Relaxed structures: In0.375Ga0.625As0.8125Sb0.1875/GaAs0.625Sb0.375 on GaAs0.625Sb0.375(110)

Each layer is strained to the substrate's lattice, and an alloy is one quasirandom cell.

Bulk In0.375Ga0.625As0.8125Sb0.1875, strained in its (110) plane (13 As, 10 Ga, 6 In and 3 Sb atoms), relaxed in r2SCAN+rVV10:
32
Lattice="8.235 0 0 0 11.646 0 0 0 8.399" pbc="T T T"
In 0.041 11.587 1.048
As 2.087 4.148 1.064
As 6.157 4.333 1.068
In 0.066 5.766 1.143
In 4.053 5.856 1.052
As 2.174 10.105 1.058
As 6.047 10.158 1.068
Ga 4.057 11.603 1.067
As 3.995 1.314 3.127
In 6.139 2.763 3.11
As 0.031 7.481 3.103
Ga 6.125 8.735 3.1
As 0.134 1.42 3.23
Ga 2.117 2.859 3.165
As 4.062 7.357 3.22
Ga 2.091 8.819 3.158
In 0.152 5.892 5.148
Ga 0.131 0.036 5.25
Ga 4 0.049 5.239
As 2.193 4.276 5.234
Sb 6.077 4.462 5.235
Ga 3.996 5.958 5.242
As 2.079 10.207 5.234
Sb 6.167 10.26 5.245
As 0.134 1.422 7.268
Ga 2.105 2.875 7.333
As 4.048 7.353 7.275
Ga 2.159 8.885 7.33
As 4.003 1.32 7.375
In 6.156 2.793 7.392
Sb 0.017 7.452 7.387
Ga 6.027 8.794 7.414

A superlattice of the two layers (46 As, 52 Ga, 12 In and 18 Sb atoms), relaxed in r2SCAN:
128
Lattice="8.235 0 0 0 11.646 0 0 0 33.2786" pbc="T T T"
As 6.203 4.233 0.989
In 0.037 5.811 0.99
Ga 4.079 11.573 1.002
As 2.037 4.148 1.124
As 2.133 10.108 1.075
As 6.092 10.129 1.102
In 0.023 11.624 1.087
In 4.092 5.718 1.232
As 0.027 7.449 3.033
As 3.991 1.269 3.098
In 6.151 2.712 3.081
Ga 6.131 8.711 3.127
Ga 2.107 2.829 3.196
Ga 2.083 8.805 3.166
As 0.141 1.388 3.299
As 4.064 7.34 3.289
In 0.151 5.853 5.09
Ga 3.998 0.02 5.233
Sb 6.065 4.432 5.201
As 2.201 4.251 5.255
Ga 3.992 5.945 5.3
As 2.084 10.165 5.26
Sb 6.167 10.23 5.264
Ga 0.137 11.638 5.299
As 0.135 1.397 7.3
Ga 2.106 2.847 7.345
As 4.053 7.317 7.331
As 4.005 1.294 7.373
In 6.159 2.775 7.378
Sb 0.018 7.395 7.361
Ga 2.157 8.841 7.354
Ga 6.034 8.753 7.417
As 2.083 4.114 9.474
As 6.163 4.283 9.483
In 4.061 5.807 9.491
As 2.165 10.08 9.469
As 6.05 10.129 9.451
In 0.036 11.566 9.478
Ga 4.058 11.57 9.466
In 0.063 5.737 9.553
As 3.996 1.265 11.544
In 6.137 2.728 11.546
As 0.025 7.451 11.527
Ga 6.125 8.718 11.474
Ga 2.113 2.809 11.561
As 4.065 7.337 11.631
Ga 2.087 8.79 11.564
As 0.129 1.375 11.676
As 2.183 4.254 13.592
In 0.151 5.869 13.587
Ga 3.975 5.937 13.645
Sb 6.168 10.215 13.623
Ga 3.995 0.017 13.677
Sb 6.068 4.442 13.666
As 2.08 10.151 13.661
Ga 0.138 11.641 13.708
As 0.154 1.411 15.724
Ga 2.077 2.928 15.712
As 4.026 7.266 15.717
Ga 6.04 8.663 15.714
As 3.978 1.377 15.772
In 6.178 2.791 15.848
Ga 2.141 8.862 15.781
Sb 0.034 7.337 15.908
Ga 4.091 5.751 17.68
Ga 0.117 0.078 17.785
As 2.065 4.325 17.779
As 2.066 10.254 17.813
Sb 6.167 10.257 17.784
Ga 4.002 0.087 17.892
As 6.174 4.407 17.894
Ga 0.031 5.737 17.966
As 0.02 1.545 19.792
Ga 6.172 2.894 19.806
Sb 4.089 7.266 19.791
Ga 1.97 8.782 19.769
As 4.09 1.549 19.885
Ga 2.054 2.962 19.855
As 0.055 7.248 19.924
Ga 6.289 8.677 19.857
Ga 0.001 0.253 21.902
As 2.013 4.337 21.934
Ga 3.999 5.738 21.891
Sb 2.02 10.281 21.924
Sb 6.216 10.268 21.928
Ga 4.115 0.18 21.954
Sb 6.208 4.358 21.966
Ga 0.108 5.903 21.994
As 0.025 1.538 24.012
As 4.088 1.53 24.04
Ga 2.045 2.958 24.008
Sb 4.089 7.264 23.991
Ga 6.283 8.687 24.005
Ga 6.185 2.869 24.107
As 0.048 7.269 24.055
Ga 1.972 8.802 24.097
Ga 0.09 0.126 26.039
As 6.207 4.351 26.049
Ga 4.118 5.659 26.036
Ga 4.011 0.084 26.065
As 2.035 4.35 26.059
Ga 0.011 5.801 26.055
As 2.02 10.276 26.057
Sb 6.198 10.253 26.086
As 0.03 1.556 28.05
Ga 6.186 2.881 27.999
Ga 1.967 8.793 28.015
As 4.086 1.55 28.078
Ga 2.046 2.978 28.124
As 0.048 7.25 28.07
Sb 4.083 7.254 28.086
Ga 6.281 8.667 28.159
Ga 0.001 0.249 30.129
Ga 0.098 5.903 30.149
Ga 4.117 0.186 30.15
As 2.018 4.33 30.228
Sb 6.199 4.351 30.155
Ga 4.001 5.734 30.186
Sb 2.026 10.294 30.167
Sb 6.211 10.287 30.212
As 0.005 1.528 32.221
As 0.026 7.352 32.151
As 4.107 1.453 32.28
Ga 6.164 2.844 32.286
Ga 2.063 2.886 32.281
Sb 4.11 7.292 32.252
Ga 1.995 8.782 32.31
Ga 6.258 8.774 32.34
